Relaxed structures: P63/mmc Mg(0001) on P63/mcm Sc5Ge3(0001)

19 cells of Mg(0001) on 3 of Sc5Ge3(0001), with [7-810] along [1-100]; the film is strained by +0.2% and +0.2% in the plane and +0.0% along its normal. The learned potential PET-MAD placed the film on the substrate, for up to three pairs of terminations. DFT then relaxed up to 6 Å on each side of the interface, with the rest of the substrate held and the rest of the film rigid, and the same atoms of each slab alone.

The interface (Ge36Mg95Sc60), relaxed in r2SCAN+rVV10:
191
Lattice="0 13.7285 0 -11.8892 -6.8643 0 0 0 35.84" pbc="T T F"
Ge -10.392 -4.272 6.621
Ge -6.428 -2.596 6.624
Sc -8.968 -1.804 6.628
Ge -10.921 0.001 6.63
Sc -5.84 0 6.617
Ge -2.995 0.001 6.63
Sc -8.969 1.807 6.62
Sc -1.043 1.807 6.62
Ge -6.429 2.592 6.621
Ge -10.391 4.269 6.624
Ge -2.465 4.269 6.624
Sc -5.005 5.061 6.628
Sc -9.803 6.864 6.617
Ge -6.958 6.865 6.63
Sc -1.877 6.864 6.617
Sc -5.006 8.671 6.62
Ge -2.466 9.457 6.621
Sc -1.042 11.925 6.628
Sc -7.928 -4.573 7.81
Sc -3.965 2.291 7.81
Sc -7.927 4.574 7.809
Sc -0.001 4.574 7.809
Sc -0.002 9.155 7.81
Sc -3.964 11.438 7.809
Sc -10.918 -5.183 9.425
Ge -9.474 -2.683 9.414
Sc -6.955 -1.678 9.429
Sc -9.863 0.002 9.429
Ge -4.825 0.001 9.407
Sc -1.937 0.002 9.429
Sc -6.954 1.681 9.425
Ge -9.475 2.685 9.409
Ge -1.549 2.685 9.409
Ge -5.511 4.181 9.414
Sc -10.918 5.186 9.429
Sc -2.992 5.186 9.429
Ge -8.788 6.865 9.407
Sc -5.9 6.866 9.429
Ge -0.862 6.865 9.407
Sc -2.991 8.545 9.425
Ge -5.512 9.55 9.409
Ge -1.548 11.045 9.414
Sc -7.926 -4.576 10.854
Sc -3.963 -2.288 10.854
Sc -3.963 2.288 10.854
Sc -7.926 4.576 10.854
Sc 0 4.576 10.854
Sc 0 9.152 10.854
Sc -8.885 -1.671 12.308
Ge -11.041 -0.008 12.34
Sc -6.01 0.004 12.319
Sc -8.882 1.665 12.312
Sc -0.961 1.658 12.317
Ge -10.325 4.171 12.338
Sc -4.92 5.202 12.317
Sc -9.964 6.87 12.306
Sc -2.043 6.863 12.309
Sc -4.928 8.528 12.308
Ge -2.413 9.566 12.338
Sc -0.964 12.067 12.31
Ge -10.326 -4.168 12.352
Ge -6.372 -2.702 12.354
Ge -3.125 0.007 12.356
Ge -6.358 2.701 12.355
Ge -2.408 4.156 12.352
Ge -7.081 6.869 12.352
Sc -3.98 -2.281 13.813
Sc -3.963 2.287 13.849
Sc -7.912 4.583 13.809
Sc -0.001 4.554 13.808
Sc -7.926 9.15 13.844
Sc -0.002 9.153 13.784
Sc -9.857 -0.017 15.119
Sc -10.912 5.208 15.12
Sc -3.016 8.543 15.12
Sc -10.923 -5.192 15.174
Sc -6.961 -1.673 15.177
Sc -1.937 -0.003 15.179
Sc -6.961 1.679 15.181
Ge -9.506 2.72 15.249
Sc -2.991 5.19 15.173
Sc -5.895 6.863 15.178
Ge -0.82 6.87 15.249
Ge -9.479 -2.739 15.317
Ge -4.783 0.02 15.321
Ge -1.588 2.711 15.318
Ge -5.516 4.135 15.318
Ge -8.736 6.889 15.317
Ge -5.561 9.582 15.318
Ge -1.566 11.005 15.254
Sc -3.974 -2.289 16.726
Sc -7.929 4.585 16.721
Sc -0.001 4.569 16.723
Sc 0 9.147 16.701
Sc -3.962 2.285 16.943
Sc -7.925 9.147 16.927
Mg -8.993 1.522 17.812
Mg -2.118 7.021 17.812
Mg -0.778 12.049 17.813
Mg -8.737 -1.555 17.912
Mg -6.177 0.081 17.918
Mg -0.94 1.48 17.899
Mg -4.774 5.31 17.898
Mg -10.135 6.947 17.922
Mg -4.91 8.338 17.929
Mg -3.265 -0.194 18.905
Mg -6.466 2.947 18.906
Mg -2.157 4.123 18.909
Mg -10.473 -3.782 18.984
Mg -5.98 -2.775 18.983
Mg -7.342 6.545 18.986
Mg -11.312 -0.579 19.098
Mg -9.688 4.234 19.11
Mg -2.778 10.088 19.105
Mg -11.886 2.294 19.571
Mg -7.938 -4.579 20.683
Mg -8.645 0.927 20.946
Mg -2.848 7.017 20.955
Mg -0.462 12.669 20.96
Mg -5.409 1.168 21.229
Mg -4.239 4.1 21.235
Mg -2.29 1.62 21.251
Mg -9.775 -2.046 21.464
Mg -9.222 6.315 21.458
Mg -4.833 9.465 21.458
Mg -11.098 -5.016 21.602
Mg -6.761 -1.611 21.591
Mg -3.626 -1.421 21.561
Mg -7.375 3.845 21.567
Mg -0.952 4.465 21.574
Mg -5.979 6.656 21.607
Mg -11.677 0.462 21.807
Mg -10.443 3.421 21.813
Mg -1.712 9.87 21.807
Mg -9.621 -3.846 24.121
Mg -6.492 -3.485 24.121
Mg -11.498 -1.317 24.121
Mg -8.37 -0.956 24.121
Mg -5.241 -0.595 24.121
Mg -2.112 -0.234 24.121
Mg -10.247 1.573 24.121
Mg -7.118 1.934 24.121
Mg -3.989 2.296 24.121
Mg -0.861 2.657 24.121
Mg -8.995 4.463 24.121
Mg -5.867 4.824 24.121
Mg -2.738 5.186 24.121
Mg -10.873 6.992 24.121
Mg -7.744 7.353 24.121
Mg -4.615 7.715 24.121
Mg -1.486 8.076 24.121
Mg -3.364 10.605 24.121
Mg -0.235 10.966 24.121
Mg -11.08 -4.93 26.716
Mg -7.951 -4.569 26.716
Mg -9.828 -2.04 26.716
Mg -6.699 -1.679 26.716
Mg -3.571 -1.317 26.716
Mg -11.705 0.489 26.716
Mg -8.577 0.85 26.716
Mg -5.448 1.212 26.716
Mg -2.319 1.573 26.716
Mg -10.454 3.379 26.716
Mg -7.325 3.741 26.716
Mg -4.196 4.102 26.716
Mg -1.068 4.463 26.716
Mg -9.202 6.27 26.716
Mg -6.074 6.631 26.716
Mg -2.945 6.992 26.716
Mg -4.822 9.521 26.716
Mg -1.693 9.882 26.716
Mg -0.442 12.773 26.716
Mg -9.621 -3.847 29.33
Mg -6.492 -3.485 29.33
Mg -11.498 -1.318 29.33
Mg -8.37 -0.956 29.33
Mg -5.241 -0.595 29.33
Mg -2.112 -0.234 29.33
Mg -10.247 1.573 29.33
Mg -7.118 1.934 29.33
Mg -3.989 2.295 29.33
Mg -0.861 2.656 29.33
Mg -8.995 4.463 29.33
Mg -5.867 4.824 29.33
Mg -2.738 5.185 29.33
Mg -10.873 6.992 29.33
Mg -7.744 7.353 29.33
Mg -4.615 7.714 29.33
Mg -1.486 8.075 29.33
Mg -3.364 10.604 29.33
Mg -0.235 10.966 29.33

The strained slab of P63/mmc Mg(0001) alone (Mg95), relaxed in r2SCAN+rVV10:
95
Lattice="0 13.7285 0 -11.8892 -6.8643 0 0 0 24" pbc="T T F"
Mg -9.622 -3.846 6.796
Mg -6.494 -3.485 6.796
Mg -11.502 -1.319 6.796
Mg -8.372 -0.956 6.794
Mg -5.243 -0.592 6.792
Mg -2.113 -0.234 6.794
Mg -10.25 1.572 6.798
Mg -7.12 1.935 6.799
Mg -3.995 2.29 6.797
Mg -0.864 2.655 6.796
Mg -8.998 4.463 6.797
Mg -5.869 4.824 6.796
Mg -2.74 5.183 6.799
Mg -10.873 6.991 6.795
Mg -7.746 7.353 6.797
Mg -4.616 7.713 6.797
Mg -1.49 8.074 6.795
Mg -3.366 10.604 6.793
Mg -0.237 10.964 6.794
Mg -11.079 -4.931 9.407
Mg -7.95 -4.571 9.411
Mg -9.826 -2.04 9.408
Mg -6.7 -1.677 9.407
Mg -3.571 -1.319 9.406
Mg -11.707 0.489 9.411
Mg -8.579 0.85 9.41
Mg -5.449 1.211 9.412
Mg -2.32 1.572 9.412
Mg -10.455 3.379 9.411
Mg -7.326 3.741 9.411
Mg -4.197 4.099 9.411
Mg -1.067 4.463 9.411
Mg -9.204 6.267 9.411
Mg -6.076 6.63 9.41
Mg -2.947 6.99 9.412
Mg -4.822 9.521 9.41
Mg -1.695 9.882 9.411
Mg -0.442 12.772 9.409
Mg -9.62 -3.848 11.999
Mg -6.491 -3.487 11.999
Mg -11.497 -1.32 11.999
Mg -8.369 -0.958 11.999
Mg -5.24 -0.597 11.999
Mg -2.111 -0.236 11.999
Mg -10.246 1.571 11.999
Mg -7.117 1.932 11.999
Mg -3.988 2.293 11.999
Mg -0.86 2.655 11.999
Mg -8.994 4.461 11.999
Mg -5.866 4.822 11.999
Mg -2.737 5.184 11.999
Mg -10.872 6.99 11.999
Mg -7.743 7.351 11.999
Mg -4.614 7.712 11.999
Mg -1.485 8.074 11.999
Mg -3.363 10.603 11.999
Mg -0.234 10.964 11.999
Mg -11.079 -4.932 14.594
Mg -7.95 -4.571 14.594
Mg -9.827 -2.042 14.594
Mg -6.698 -1.681 14.594
Mg -3.57 -1.319 14.594
Mg -11.704 0.487 14.594
Mg -8.576 0.848 14.594
Mg -5.447 1.209 14.594
Mg -2.318 1.571 14.594
Mg -10.453 3.377 14.594
Mg -7.324 3.738 14.594
Mg -4.195 4.1 14.594
Mg -1.067 4.461 14.594
Mg -9.201 6.267 14.594
Mg -6.073 6.629 14.594
Mg -2.944 6.99 14.594
Mg -4.821 9.519 14.594
Mg -1.692 9.88 14.594
Mg -0.441 12.77 14.594
Mg -9.62 -3.849 17.208
Mg -6.491 -3.487 17.208
Mg -11.497 -1.32 17.208
Mg -8.368 -0.959 17.208
Mg -5.24 -0.597 17.208
Mg -2.111 -0.236 17.208
Mg -10.246 1.57 17.208
Mg -7.117 1.932 17.208
Mg -3.988 2.293 17.208
Mg -0.86 2.654 17.208
Mg -8.994 4.461 17.208
Mg -5.865 4.822 17.208
Mg -2.737 5.183 17.208
Mg -10.871 6.99 17.208
Mg -7.743 7.351 17.208
Mg -4.614 7.712 17.208
Mg -1.485 8.073 17.208
Mg -3.362 10.602 17.208
Mg -0.234 10.963 17.208

The interface (Ge36Mg95Sc60), relaxed in r2SCAN+rVV10:
191
Lattice="0 13.7285 0 -11.8892 -6.8643 0 0 0 38.4" pbc="T T F"
Sc -3.963 -2.283 7.587
Sc -7.926 4.581 7.587
Sc 0.001 4.581 7.587
Ge -10.421 -4.142 8.903
Ge -6.297 -2.635 8.911
Ge -11.016 -0.094 8.908
Ge -3.09 -0.094 8.908
Ge -6.458 2.722 8.903
Ge -10.26 4.229 8.911
Ge -2.334 4.229 8.911
Ge -7.053 6.77 8.908
Ge -2.495 9.586 8.903
Sc -8.872 -1.731 9.139
Sc -5.957 0.044 9.134
Sc -8.949 1.685 9.14
Sc -1.023 1.685 9.14
Sc -4.909 5.134 9.139
Sc -9.92 6.908 9.134
Sc -1.994 6.908 9.134
Sc -4.986 8.549 9.14
Sc -0.946 11.998 9.139
Sc -7.929 -4.576 10.229
Sc -3.966 2.288 10.229
Sc -0.003 9.152 10.229
Sc -11.887 -2.288 10.465
Sc -7.924 4.576 10.465
Sc -3.961 11.44 10.465
Sc -10.928 -5.192 11.899
Ge -9.451 -2.699 11.861
Sc -6.958 -1.664 11.898
Sc -9.852 -0.004 11.899
Ge -4.825 0.028 11.861
Sc -1.925 -0.004 11.899
Sc -6.965 1.673 11.899
Ge -9.499 2.673 11.861
Ge -1.573 2.673 11.861
Ge -5.488 4.165 11.861
Sc -10.921 5.2 11.898
Sc -2.995 5.2 11.898
Ge -8.788 6.892 11.861
Sc -5.889 6.86 11.899
Ge -0.862 6.892 11.861
Sc -3.002 8.537 11.899
Ge -5.536 9.537 11.861
Ge -1.525 11.029 11.861
Sc -7.926 -4.576 13.314
Sc -3.963 -2.288 13.314
Sc -3.963 2.288 13.314
Sc -7.926 4.576 13.314
Sc 0 4.576 13.314
Sc 0 9.152 13.314
Sc -8.89 -1.669 14.745
Sc -5.998 0.011 14.748
Sc -9.961 6.863 14.745
Sc -4.927 8.535 14.74
Ge -10.364 -4.157 14.787
Ge -6.344 -2.675 14.787
Ge -11.049 -0.017 14.798
Ge -3.118 -0.005 14.817
Sc -8.893 1.661 14.757
Sc -0.973 1.665 14.753
Ge -6.374 2.701 14.817
Ge -10.314 4.167 14.799
Ge -2.403 4.166 14.817
Sc -4.921 5.19 14.756
Ge -7.075 6.835 14.79
Sc -2.04 6.866 14.751
Ge -2.413 9.573 14.793
Sc -0.956 12.06 14.767
Sc -7.929 -4.569 16.143
Sc -11.876 2.279 16.218
Sc -3.963 2.282 16.292
Sc -3.953 -2.252 16.385
Sc -7.915 4.546 16.391
Sc -0.038 4.57 16.39
Sc -10.953 -5.207 17.545
Sc -3.012 8.552 17.514
Sc -6.963 -1.645 17.558
Sc -9.879 -0.027 17.562
Sc -1.937 -0.021 17.618
Sc -6.975 1.672 17.588
Sc -10.893 5.189 17.557
Sc -2.999 5.193 17.602
Sc -5.877 6.86 17.555
Ge -9.51 -2.732 17.657
Ge -8.728 6.87 17.67
Ge -0.822 6.906 17.746
Ge -5.537 9.612 17.666
Ge -1.516 10.977 17.696
Ge -4.759 0.042 17.838
Ge -9.541 2.698 17.765
Ge -1.623 2.722 17.836
Ge -5.519 4.107 17.806
Sc -7.926 -4.566 18.895
Sc -0.017 9.14 19.224
Sc -3.982 2.308 19.421
Mg -2.803 10.332 20.13
Mg -2.392 7.323 20.234
Mg -5.149 8.335 20.229
Mg -8.595 -1.706 20.256
Mg -11.533 -0.673 20.296
Mg -6.292 0.269 20.267
Mg -9.118 1.18 20.286
Mg -1.022 1.297 20.261
Mg -9.557 4.11 20.314
Mg -4.611 5.36 20.264
Mg -10.091 7.164 20.256
Mg -0.442 12.107 20.265
Mg -10.725 -3.636 20.432
Mg -6.773 3.236 20.37
Mg -1.829 4.228 20.427
Mg -7.363 6.335 20.439
Mg -5.746 -2.592 20.491
Mg -3.364 -0.52 20.47
Mg -7.964 -4.528 21.526
Mg -0.025 9.332 22.477
Mg -2.548 1.394 22.925
Mg -5.598 1.73 22.917
Mg -7.491 -0.795 23.042
Mg -3.736 4.201 22.995
Mg -6.873 4.613 23.046
Mg -3.152 9.544 23.048
Mg -11.279 -5.815 23.057
Mg -4.462 -1.198 23.122
Mg -10.525 -0.327 23.118
Mg -8.742 2.222 23.067
Mg -0.57 3.886 23.076
Mg -10.185 5.038 23.103
Mg -1.781 6.693 23.078
Mg -5.029 7.072 23.052
Mg -1.414 12.2 23.084
Mg -9.475 -3.156 23.315
Mg -8.223 7.271 23.365
Mg -6.124 10.011 23.355
Mg -7.935 -4.427 25.696
Mg -11.064 -4.066 25.696
Mg -6.058 -1.898 25.696
Mg -9.187 -1.537 25.696
Mg -1.052 0.27 25.696
Mg -4.181 0.631 25.696
Mg -7.31 0.992 25.696
Mg -10.438 1.354 25.696
Mg -2.304 3.16 25.696
Mg -5.432 3.521 25.696
Mg -8.561 3.882 25.696
Mg -11.69 4.244 25.696
Mg -0.426 5.689 25.696
Mg -3.555 6.05 25.696
Mg -6.684 6.411 25.696
Mg -9.813 6.773 25.696
Mg -1.678 8.579 25.696
Mg -4.807 8.94 25.696
Mg -2.929 11.469 25.696
Mg -11.273 -5.873 28.291
Mg -9.396 -3.344 28.291
Mg -4.39 -1.177 28.291
Mg -7.519 -0.816 28.291
Mg -10.648 -0.454 28.291
Mg -2.513 1.352 28.291
Mg -5.642 1.714 28.291
Mg -8.77 2.075 28.291
Mg -0.636 3.881 28.291
Mg -3.764 4.242 28.291
Mg -6.893 4.604 28.291
Mg -10.022 4.965 28.291
Mg -1.887 6.771 28.291
Mg -5.016 7.133 28.291
Mg -8.145 7.494 28.291
Mg -0.01 9.3 28.291
Mg -3.139 9.662 28.291
Mg -6.267 10.023 28.291
Mg -1.261 12.191 28.291
Mg -7.935 -4.427 30.904
Mg -11.064 -4.066 30.904
Mg -6.058 -1.898 30.904
Mg -9.187 -1.537 30.904
Mg -1.052 0.269 30.904
Mg -4.181 0.631 30.904
Mg -7.309 0.992 30.904
Mg -10.438 1.353 30.904
Mg -2.303 3.16 30.904
Mg -5.432 3.521 30.904
Mg -8.561 3.882 30.904
Mg -11.69 4.244 30.904
Mg -0.426 5.689 30.904
Mg -3.555 6.05 30.904
Mg -6.684 6.411 30.904
Mg -9.812 6.772 30.904
Mg -1.677 8.579 30.904
Mg -4.806 8.94 30.904
Mg -2.929 11.469 30.904

The interface (Ge36Mg95Sc60), relaxed in r2SCAN+rVV10:
191
Lattice="0 13.7285 0 -11.8892 -6.8643 0 0 0 36" pbc="T T F"
Sc -7.921 -4.574 6.527
Sc -3.965 -2.283 6.526
Sc -11.884 2.29 6.527
Sc -3.958 2.29 6.527
Sc -7.928 4.581 6.526
Sc -0.002 4.581 6.526
Ge -10.304 -4.122 7.801
Ge -6.341 -2.742 7.807
Ge -11.089 0 7.805
Ge -3.163 0.001 7.805
Ge -6.341 2.742 7.801
Ge -10.304 4.123 7.807
Ge -2.378 4.123 7.807
Ge -7.126 6.865 7.805
Ge -2.378 9.607 7.801
Sc -8.889 -1.669 8.164
Sc -6 0.001 8.159
Sc -8.886 1.669 8.163
Sc -0.96 1.669 8.163
Sc -4.926 5.195 8.164
Sc -9.963 6.865 8.159
Sc -2.036 6.865 8.159
Sc -4.923 8.533 8.163
Sc -0.963 12.059 8.164
Sc -7.926 -4.576 9.418
Sc -11.888 -2.289 9.416
Sc -3.962 -2.289 9.416
Sc -3.963 2.288 9.418
Sc -7.925 4.576 9.416
Sc 0 9.152 9.418
Ge -9.477 -2.689 10.89
Ge -4.819 0 10.889
Ge -9.478 2.69 10.888
Ge -1.552 2.69 10.888
Ge -5.514 4.175 10.89
Ge -8.782 6.865 10.889
Ge -0.856 6.865 10.889
Ge -5.515 9.554 10.888
Ge -1.551 11.039 10.89
Sc -10.928 -5.201 10.956
Sc -6.965 -1.659 10.956
Sc -9.841 0.001 10.958
Sc -1.915 0.001 10.958
Sc -6.965 1.663 10.956
Sc -10.929 5.205 10.956
Sc -3.002 5.205 10.956
Sc -5.878 6.865 10.958
Sc -3.002 8.527 10.956
Sc -7.945 -4.584 12.38
Sc -3.947 -2.279 12.38
Sc -11.883 2.308 12.381
Sc -3.946 2.273 12.38
Sc -7.941 4.584 12.378
Sc 0 4.557 12.379
Ge -6.362 -2.707 13.821
Sc -8.89 -1.669 13.795
Ge -11.049 0 13.82
Sc -6 -0.002 13.794
Sc -8.885 1.668 13.795
Sc -0.969 1.671 13.819
Ge -6.362 2.705 13.82
Ge -2.413 4.167 13.844
Sc -4.926 5.196 13.758
Sc -9.955 6.867 13.816
Ge -7.072 6.874 13.843
Sc -2.035 6.863 13.754
Sc -4.924 8.536 13.756
Ge -2.4 9.552 13.844
Sc -0.963 12.053 13.824
Ge -10.333 -4.152 13.87
Ge -3.129 -0.009 13.872
Ge -10.314 4.16 13.87
Sc -4.013 2.355 15.406
Sc -7.834 4.6 15.399
Sc -0.064 4.644 15.401
Sc -0.03 9.07 15.405
Sc -7.84 9.164 15.404
Sc -3.985 11.349 15.405
Ge -9.526 -2.708 16.483
Ge -4.784 -0.034 16.477
Ge -9.466 2.734 16.478
Sc -10.95 -5.115 16.563
Sc -7.002 -1.656 16.601
Sc -1.989 -0.069 16.567
Sc -9.814 0.023 16.61
Sc -6.955 1.628 16.607
Sc -10.832 5.174 16.562
Sc -3.018 5.196 16.577
Sc -5.874 6.88 16.575
Sc -2.982 8.513 16.577
Ge -1.625 2.682 16.724
Ge -8.751 6.934 16.723
Ge -1.505 10.979 16.72
Ge -5.552 4.133 16.928
Ge -0.794 6.851 16.942
Ge -5.532 9.604 16.939
Mg -0.344 3.828 18.848
Mg -8.371 5.262 18.846
Mg -3.509 3.149 18.874
Mg -7.382 8.341 18.874
Mg -0.947 9.099 18.863
Mg -3.1 11.501 18.877
Mg -9.191 -2.827 19.132
Mg -4.811 0.304 19.124
Mg -9.716 2.523 19.128
Mg -7.907 -0.001 19.181
Mg -1.468 0.935 19.31
Mg -5.202 5.664 19.284
Mg -2.285 6.377 19.292
Mg -10.313 7.693 19.312
Mg -4.355 8.554 19.291
Mg -0.035 11.967 19.316
Mg -6.088 -2.596 19.407
Mg -11.068 -0.273 19.419
Mg -6.559 2.866 19.41
Mg -2.062 4.319 21.596
Mg -7.097 6.509 21.592
Mg -2.687 9.762 21.611
Mg -8.918 -4.698 21.702
Mg -10.852 -2.169 21.75
Mg -4.563 -1.465 21.744
Mg -3.336 1.48 21.696
Mg -11.48 3.215 21.694
Mg -8.32 3.631 21.738
Mg -7.741 -1.798 21.812
Mg -9.547 0.753 21.814
Mg -6.442 1.042 21.814
Mg -0.154 1.837 21.801
Mg -5.166 3.976 21.833
Mg -10.202 6.092 21.803
Mg -0.837 7.25 21.837
Mg -5.847 9.366 21.831
Mg -1.494 12.664 21.802
Mg -3.949 6.862 21.877
Mg -10.418 -5.779 24.355
Mg -9.166 -2.889 24.355
Mg -6.037 -2.527 24.355
Mg -11.043 -0.36 24.355
Mg -7.915 0.001 24.355
Mg -4.786 0.363 24.355
Mg -1.657 0.724 24.355
Mg -9.792 2.53 24.355
Mg -6.663 2.892 24.355
Mg -3.534 3.253 24.355
Mg -0.406 3.614 24.355
Mg -11.669 5.059 24.355
Mg -8.54 5.421 24.355
Mg -5.412 5.782 24.355
Mg -2.283 6.143 24.355
Mg -7.289 8.311 24.355
Mg -4.16 8.672 24.355
Mg -1.031 9.033 24.355
Mg -2.909 11.562 24.355
Mg -8.957 -4.697 26.95
Mg -10.834 -2.167 26.95
Mg -7.705 -1.806 26.95
Mg -4.577 -1.445 26.95
Mg -9.582 0.723 26.95
Mg -6.454 1.084 26.95
Mg -3.325 1.445 26.95
Mg -0.196 1.806 26.95
Mg -11.46 3.252 26.95
Mg -8.331 3.613 26.95
Mg -5.202 3.974 26.95
Mg -2.074 4.335 26.95
Mg -10.208 6.142 26.95
Mg -7.08 6.503 26.95
Mg -3.951 6.864 26.95
Mg -0.822 7.226 26.95
Mg -5.828 9.393 26.95
Mg -2.699 9.755 26.95
Mg -1.448 12.645 26.95
Mg -10.418 -5.779 29.564
Mg -9.166 -2.889 29.564
Mg -6.038 -2.528 29.564
Mg -11.044 -0.36 29.564
Mg -7.915 0.001 29.564
Mg -4.786 0.362 29.564
Mg -1.657 0.724 29.564
Mg -9.792 2.53 29.564
Mg -6.663 2.891 29.564
Mg -3.535 3.253 29.564
Mg -0.406 3.614 29.564
Mg -11.669 5.059 29.564
Mg -8.541 5.42 29.564
Mg -5.412 5.782 29.564
Mg -2.283 6.143 29.564
Mg -7.289 8.311 29.564
Mg -4.16 8.672 29.564
Mg -1.032 9.033 29.564
Mg -2.909 11.562 29.564
